Relaxed structures from a DFT study of a Ga dangling bond (backed by two As and one O) near the interface of Al2O3 on cation-terminated In0.5Ga0.5As(001)

They can include metastable forms and reference structures, such as a clean host or a free molecule. Learned potentials proposed many of the starting structures, and made any amorphous part.

A reaction's end (Al58As48Ga28H3In28O98, net moment 1 μB), relaxed in HSE06:
263
Lattice="11.849 0 0 0 11.7451 0 0.4268 0.5867 31.418" pbc="T T T"
In 6.513 5.638 0.029
In 0.499 0.102 0.077
Ga 9.087 3.131 0.079
O 7.875 10.584 0.126
Ga 2.669 3.305 0.238
In 11.419 6.611 0.276
In 6.148 0.052 0.463
Ga 2.93 9.164 0.849
Ga 8.972 9.27 0.844
As 4.402 4.729 1.525
As 7.658 1.807 1.66
As 10.268 4.703 1.655
As 1.696 1.67 1.835
As 1.552 7.47 1.825
As 7.539 7.461 1.757
As 10.564 10.769 1.879
As 4.446 10.62 2.014
In 0.063 3.222 3.123
In 5.947 3.266 3.086
Ga 9.042 0.366 3.222
Ga 3.118 6.083 3.186
Ga 8.905 6.071 3.246
In 6.02 8.961 3.297
In 0.1 9.116 3.32
Ga 3.03 0.346 3.399
As 1.704 4.637 4.634
As 7.656 10.542 4.629
As 4.488 1.799 4.723
As 10.335 1.837 4.715
As 7.539 4.63 4.698
As 4.356 7.588 4.735
As 10.322 7.572 4.679
As 1.702 10.549 4.795
In 6.061 0.248 6.138
In 0.119 6.129 6.121
Ga 8.982 9.076 6.136
In 11.912 0.314 6.168
Ga 3.06 3.221 6.161
Ga 8.946 3.229 6.186
In 5.998 6.138 6.175
Ga 3.05 9.082 6.23
As 7.611 1.732 7.646
As 1.69 1.76 7.633
As 4.41 4.676 7.647
As 10.352 4.687 7.618
As 1.67 7.601 7.647
As 7.601 7.632 7.62
As 4.448 10.559 7.639
As 10.334 10.55 7.617
Ga 3.061 0.282 9.088
Ga 8.985 0.267 9.101
In 6.016 3.211 9.107
In 11.934 3.216 9.108
Ga 3.05 6.143 9.1
Ga 8.989 6.163 9.071
In 6.016 9.085 9.122
In 11.917 9.083 9.095
As 1.667 10.563 10.543
As 4.421 1.747 10.57
As 10.356 1.728 10.58
As 1.667 4.711 10.57
As 7.625 4.705 10.551
As 4.431 7.581 10.574
As 10.35 7.594 10.573
As 7.617 10.554 10.576
In 6.059 0.319 12.039
Ga 3.043 3.238 11.998
Ga 8.998 3.241 12.012
Ga 3.014 9.054 11.968
Ga 8.969 9.054 12.019
In 11.949 0.265 12.072
In 6.054 6.15 12.075
In 11.944 6.156 12.089
As 4.406 10.52 13.36
As 1.664 1.829 13.484
As 7.637 1.83 13.504
As 4.431 4.661 13.494
As 10.328 10.494 13.488
As 10.366 4.658 13.55
As 7.655 7.608 13.565
As 1.67 7.661 13.55
Ga 3.086 0.288 14.755
Ga 9.004 0.299 14.89
Ga 3.065 6.135 14.927
In 5.997 9.154 14.891
In 5.999 3.224 15.033
In 11.94 3.232 15.097
Ga 9.025 6.102 15.057
In 11.818 9.018 15.061
As 1.615 10.719 16.217
As 4.52 1.487 16.337
As 7.47 10.768 16.308
As 4.5 7.585 16.372
As 10.404 1.591 16.499
As 1.781 4.714 16.481
As 7.674 4.599 16.55
As 10.404 7.458 16.673
Ga 2.9 9.066 17.416
Ga 8.766 9.114 17.503
Ga 3.08 2.915 17.636
In 6.401 6.471 17.795
In 0.44 0.496 18.024
Ga 8.863 2.777 18.067
O 1.536 8.008 18.163
In 6.07 0.365 18.282
In 0.519 6.194 18.291
O 7.375 8.177 18.386
O 1.627 2.138 18.589
O 7.835 1.424 18.946
O 4.343 3.337 18.953
O 2.828 10.023 19.098
O 8.77 10.153 19.129
O 3.371 6.019 19.525
O 4.345 0.702 19.609
H 9.053 5.407 19.59
Al 1.375 8.981 19.603
O 5.738 10.252 19.679
O 0.721 4.635 19.759
Al 4.585 4.843 19.796
O 6.064 5.847 19.783
Al 7.235 9.301 19.759
H 9.341 6.002 19.937
O 11.535 9.354 19.857
O 11.66 11.781 19.94
Al 1.171 2.972 20.073
Al 10.212 10.644 20.134
Al 4.054 10.79 20.154
O 11.83 6.979 20.476
Al 4.399 2.251 20.58
Al 8.029 1.46 20.761
O 11.482 2.51 20.813
O 6.299 2.207 20.905
Al 3.121 6.816 21.007
O 2.303 8.33 20.959
O 9.598 0.486 21.125
O 2.62 2.947 21.09
Al 0.484 5.525 21.247
O 7.222 8.211 21.193
Al 11.044 8.353 21.348
O 4.782 4.027 21.379
Al 6.223 6.715 21.354
O 9.623 9.54 21.416
O 8.603 3.099 21.465
Al 11.448 0.85 21.628
O 3.219 10.631 21.807
Al 10.324 3.29 21.944
Al 6.73 3.691 21.903
O 7.372 11.93 21.938
O 2.145 5.665 21.997
O 4.58 6.93 21.986
O 4.334 1.208 22.179
O 10.99 4.914 22.234
O 6.961 5.44 22.347
O 1.276 0.936 22.384
Al 3.094 4.089 22.44
O 9.927 7.391 22.467
Al 8.525 8.552 22.492
O 0.375 9.05 22.534
Al 2.189 9.258 22.476
Al 6.014 1.097 22.617
Al 9.017 11.489 22.809
Al 2.9 12.12 22.819
O 10.902 11.439 23.021
O 11.037 2.325 23.25
O 6.569 2.698 23.353
Al 10.312 6.034 23.493
O 1.634 3.75 23.611
O 2.915 8.104 23.633
O 4.185 4.761 23.695
O 8.581 9.959 23.664
Al 1.064 2.066 23.788
Al 3.835 6.565 23.803
O 7.631 7.686 23.829
Al 11.84 10.226 23.818
O 8.879 1.159 23.953
Al 7.315 5.983 24.033
O 1.822 10.332 24.07
O 8.982 5.176 24.238
O 6.204 0.469 24.384
O 2.822 1.289 24.361
O 11.781 6.362 24.444
Al 7.375 1.775 24.593
Al 1.212 5.111 24.728
O 5.299 6.814 24.742
Al 10.337 1.689 24.913
Al 8.201 8.94 25.093
Al 2.429 8.978 25.094
O 12.115 1.464 25.234
Al 5.062 4.678 25.245
O 6.825 4.794 25.24
O 11.053 9.56 25.238
O 2.657 5.942 25.25
O 6.381 9.553 25.398
O 9.501 7.567 25.549
Al 8.56 4.148 25.718
Al 11.429 7.773 25.705
O 10.264 3.368 25.795
Al 3.722 1.478 25.884
Al 5.421 8.166 25.896
Al 6.112 11.236 25.865
O 7.866 2.523 26.049
O 4.643 3.049 25.966
O 1.272 8.316 26.211
O 3.753 8.764 26.213
O 9.777 0.509 26.289
O 1.057 4.314 26.311
O 4.611 11.829 26.545
O 8.621 9.704 26.683
Al 10.313 10.513 26.694
Al 0.768 1.057 26.837
O 4.549 5.374 26.907
Al 2.64 5.114 27.017
O 2.421 1.495 27.121
Al 11.447 3.671 27.097
O 11.16 6.576 27.056
Al 9.397 6.663 27.055
O 6.591 7.481 27.086
O 12.123 11.185 27.059
O 6.98 12.061 27.218
O 8.732 5.061 27.255
Al 8.486 1.302 27.38
Al 2.627 8.101 27.593
Al 4.869 3.68 27.733
O 11.579 2.073 27.875
O 1.942 6.462 27.981
Al 7.655 8.85 28.027
Al 5.614 6.346 28.129
O 3.12 3.82 28.206
O 10.849 9.463 28.206
Al 12.133 6.213 28.449
O 4.188 7.572 28.404
O 6.087 9.712 28.443
Al 5.442 12.134 28.356
O 4.931 2.112 28.471
O 8.757 2.692 28.526
O 6.269 4.635 28.478
O 8.884 7.478 28.464
Al 0.397 10.414 28.607
Al 8.007 4.242 28.722
O 11.774 4.501 28.688
O 1.992 9.536 28.679
Al 3.102 1.965 28.755
O 9.264 12.086 28.844
O 3.74 11.914 29.14
Al 10.632 1.377 29.242
Al 5.217 8.571 29.424
Al 10.012 8.486 29.452
O 8.469 9.526 29.497
O 11.465 7.197 29.68
O 11.798 11.757 29.725
O 6.192 7.117 29.756
Al 3.055 10.484 29.754
Al 8.089 11.176 29.781
O 6.534 12.042 29.838
O 1.736 2.129 29.915
Al 0.653 3.533 30.02
O 8.316 4.76 30.443
O 10.9 2.675 30.556
O 4.2 9.385 30.577
H 4.143 3.247 30.686
O 1.5 4.639 31.072
O 10.449 8.795 31.18
O 2.171 10.784 31.241

A reaction's end (Al58As48Ga28H3In28O98, net moment 1 μB), relaxed in HSE06:
263
Lattice="11.849 0 0 0 11.7451 0 0.4268 0.5867 31.418" pbc="T T T"
In 6.51 5.634 0.029
In 0.486 0.101 0.082
Ga 9.083 3.137 0.088
O 7.876 10.593 0.138
Ga 2.668 3.308 0.24
In 11.423 6.605 0.283
In 6.142 0.053 0.476
Ga 2.913 9.158 0.846
Ga 8.969 9.268 0.85
As 4.399 4.725 1.512
As 7.654 1.808 1.656
As 10.265 4.699 1.653
As 7.532 7.458 1.745
As 1.692 1.665 1.825
As 1.549 7.461 1.822
As 10.56 10.766 1.877
As 4.435 10.609 2.004
In 0.055 3.208 3.115
In 5.938 3.26 3.074
Ga 9.033 0.358 3.213
Ga 3.114 6.069 3.174
Ga 8.895 6.065 3.233
In 6.008 8.949 3.285
In 0.093 9.107 3.31
Ga 3.021 0.336 3.387
As 1.703 4.62 4.614
As 7.65 10.527 4.607
As 4.484 1.784 4.702
As 10.328 1.822 4.699
As 7.533 4.621 4.677
As 4.351 7.568 4.716
As 10.316 7.559 4.657
As 1.697 10.535 4.777
In 6.055 0.23 6.112
In 11.903 0.293 6.147
Ga 3.054 3.199 6.138
In 0.114 6.112 6.088
Ga 8.975 9.059 6.111
Ga 8.937 3.214 6.16
In 5.99 6.118 6.157
Ga 3.042 9.06 6.205
As 1.685 1.735 7.603
As 7.604 1.714 7.614
As 4.406 4.646 7.62
As 10.356 4.666 7.578
As 1.659 7.579 7.615
As 7.598 7.612 7.59
As 4.444 10.533 7.602
As 10.328 10.524 7.589
Ga 3.056 0.25 9.048
Ga 8.994 6.138 9.023
Ga 8.973 0.242 9.062
In 6.001 3.172 9.084
In 11.93 3.195 9.07
Ga 3.035 6.11 9.057
In 11.901 9.048 9.069
In 6.013 9.067 9.084
As 4.41 1.696 10.542
As 10.354 1.702 10.534
As 1.667 4.673 10.538
As 7.64 4.668 10.492
As 4.42 7.553 10.515
As 10.335 7.56 10.549
As 1.662 10.528 10.503
As 7.608 10.535 10.54
Ga 3.014 9.017 11.917
In 11.947 0.242 12.018
In 6.05 0.279 12.015
Ga 3.03 3.185 11.963
Ga 8.988 3.198 11.965
In 6.064 6.124 11.977
In 11.939 6.116 12.042
Ga 8.944 9.024 11.98
As 4.392 10.472 13.332
As 4.494 4.598 13.397
As 10.31 10.487 13.436
As 1.659 1.774 13.479
As 7.636 1.793 13.472
As 10.355 4.613 13.509
As 1.693 7.599 13.497
As 7.592 7.589 13.52
Ga 3.187 6.104 14.81
Ga 3.062 11.944 14.76
Ga 8.884 5.987 14.942
In 5.934 9.101 14.9
In 11.912 9.083 14.934
Ga 8.996 12.015 14.871
In 5.983 3.16 15.004
In 11.813 3.074 15.058
As 1.987 4.418 16.194
As 4.588 1.35 16.318
As 1.621 10.658 16.283
As 7.395 10.79 16.268
As 4.448 7.532 16.419
As 10.188 7.642 16.357
As 7.639 4.517 16.545
As 10.357 1.495 16.563
H 10.861 6.872 17.464
Ga 8.679 9.212 17.494
Ga 3.172 2.714 17.64
Ga 2.87 9.033 17.554
In 6.45 6.477 17.776
Ga 8.871 2.798 18.014
In 0.46 0.431 18.11
O 1.479 7.827 18.221
In 6.131 0.368 18.329
In 1.71 5.775 18.257
O 7.403 8.184 18.44
O 1.649 2.13 18.621
O 7.853 1.49 18.974
O 4.335 3.366 18.965
H 9.642 3.689 19.034
O 3.057 9.997 19.053
O 8.746 10.209 19.143
O 4.378 0.75 19.63
O 3.388 6.028 19.566
O 5.834 10.347 19.74
O 0.828 4.671 19.813
Al 4.654 4.836 19.822
O 6.076 5.885 19.799
Al 0.941 8.41 19.763
Al 7.262 9.328 19.804
O 11.294 9.275 19.854
O 11.684 11.721 20.039
Al 1.207 2.963 20.113
Al 4.103 10.814 20.15
Al 10.16 10.695 20.166
Al 4.423 2.266 20.622
O 11.902 7.111 20.696
Al 8.04 1.506 20.785
O 11.512 2.534 20.833
O 6.314 2.256 20.94
O 2.297 8.349 20.92
O 9.606 0.553 21.141
O 2.649 2.948 21.128
Al 3.155 6.869 21.087
O 7.216 8.241 21.237
Al 0.499 5.562 21.288
O 4.785 4.063 21.406
Al 6.251 6.732 21.377
O 8.603 3.137 21.528
Al 10.909 8.448 21.482
O 9.522 9.681 21.528
Al 11.454 0.869 21.665
O 3.246 10.658 21.813
Al 10.333 3.314 21.95
Al 6.786 3.71 21.957
O 2.178 5.686 22.013
O 4.615 6.955 22.006
O 7.381 11.964 21.955
O 4.35 1.234 22.212
O 10.963 4.965 22.215
O 1.283 0.954 22.411
O 6.974 5.467 22.383
Al 2.178 9.31 22.431
Al 3.109 4.102 22.468
O 9.845 7.453 22.521
O 0.349 9.154 22.522
Al 8.437 8.621 22.576
Al 6.026 1.116 22.651
Al 9.013 11.495 22.825
Al 2.912 12.135 22.834
O 10.89 11.492 23.075
O 11.049 2.362 23.262
O 6.566 2.721 23.397
Al 10.282 6.067 23.504
O 1.628 3.783 23.618
O 2.886 8.115 23.593
O 4.185 4.778 23.728
Al 1.076 2.09 23.809
O 8.535 10.009 23.751
Al 3.817 6.58 23.859
O 7.591 7.724 23.893
Al 11.856 10.294 23.858
O 8.877 1.189 23.962
Al 7.281 6.021 24.082
O 1.836 10.363 24.069
O 8.966 5.214 24.264
O 6.207 0.483 24.407
O 2.825 1.317 24.376
O 11.765 6.39 24.433
Al 7.38 1.786 24.626
Al 1.195 5.139 24.742
O 5.298 6.84 24.76
Al 10.34 1.7 24.914
Al 2.423 8.988 25.07
O 12.118 1.476 25.245
Al 8.182 8.967 25.16
O 11.05 9.587 25.248
Al 5.068 4.65 25.264
O 6.821 4.806 25.27
O 2.638 5.979 25.256
O 6.37 9.574 25.444
O 9.496 7.596 25.575
Al 8.564 4.163 25.732
Al 11.418 7.802 25.717
O 10.266 3.385 25.793
Al 3.716 1.48 25.906
Al 5.417 8.183 25.927
Al 6.105 11.255 25.888
O 4.648 3.039 25.985
O 7.867 2.543 26.079
O 1.268 8.333 26.195
O 3.741 8.778 26.192
O 9.773 0.524 26.294
O 1.056 4.332 26.317
O 4.602 11.834 26.565
O 8.62 9.725 26.733
Al 10.308 10.533 26.717
Al 0.761 1.071 26.854
O 4.543 5.373 26.906
Al 2.638 5.126 27.032
O 2.415 1.505 27.139
Al 11.443 3.685 27.104
O 11.164 6.588 27.056
Al 9.401 6.674 27.073
O 6.609 7.483 27.089
O 12.116 11.199 27.069
O 6.972 12.083 27.232
O 8.743 5.069 27.269
Al 8.487 1.308 27.394
Al 2.621 8.121 27.578
Al 4.866 3.684 27.751
O 11.569 2.088 27.879
O 1.941 6.481 27.981
Al 5.623 6.347 28.125
Al 7.659 8.851 28.064
O 3.117 3.831 28.214
O 10.853 9.467 28.216
O 4.196 7.587 28.367
Al 5.439 12.147 28.378
O 4.925 2.121 28.492
O 8.783 2.695 28.543
O 6.276 4.635 28.471
Al 12.134 6.224 28.454
O 8.889 7.482 28.486
O 6.092 9.71 28.462
Al 0.394 10.428 28.617
Al 8.015 4.243 28.731
O 11.775 4.514 28.692
O 1.991 9.548 28.667
Al 3.097 1.973 28.776
O 9.26 12.083 28.846
Al 10.613 1.401 29.247
O 3.738 11.921 29.157
Al 5.207 8.568 29.426
Al 10.022 8.492 29.47
O 8.475 9.527 29.528
O 11.468 7.204 29.685
O 11.787 11.775 29.724
O 6.177 7.111 29.752
Al 3.049 10.487 29.755
Al 8.09 11.18 29.797
O 6.535 12.046 29.848
O 1.724 2.137 29.918
Al 0.646 3.542 30.03
O 8.314 4.763 30.443
O 10.896 2.687 30.563
O 4.183 9.375 30.571
H 4.126 3.238 30.678
O 1.5 4.651 31.071
O 10.46 8.798 31.193
O 2.153 10.777 31.234
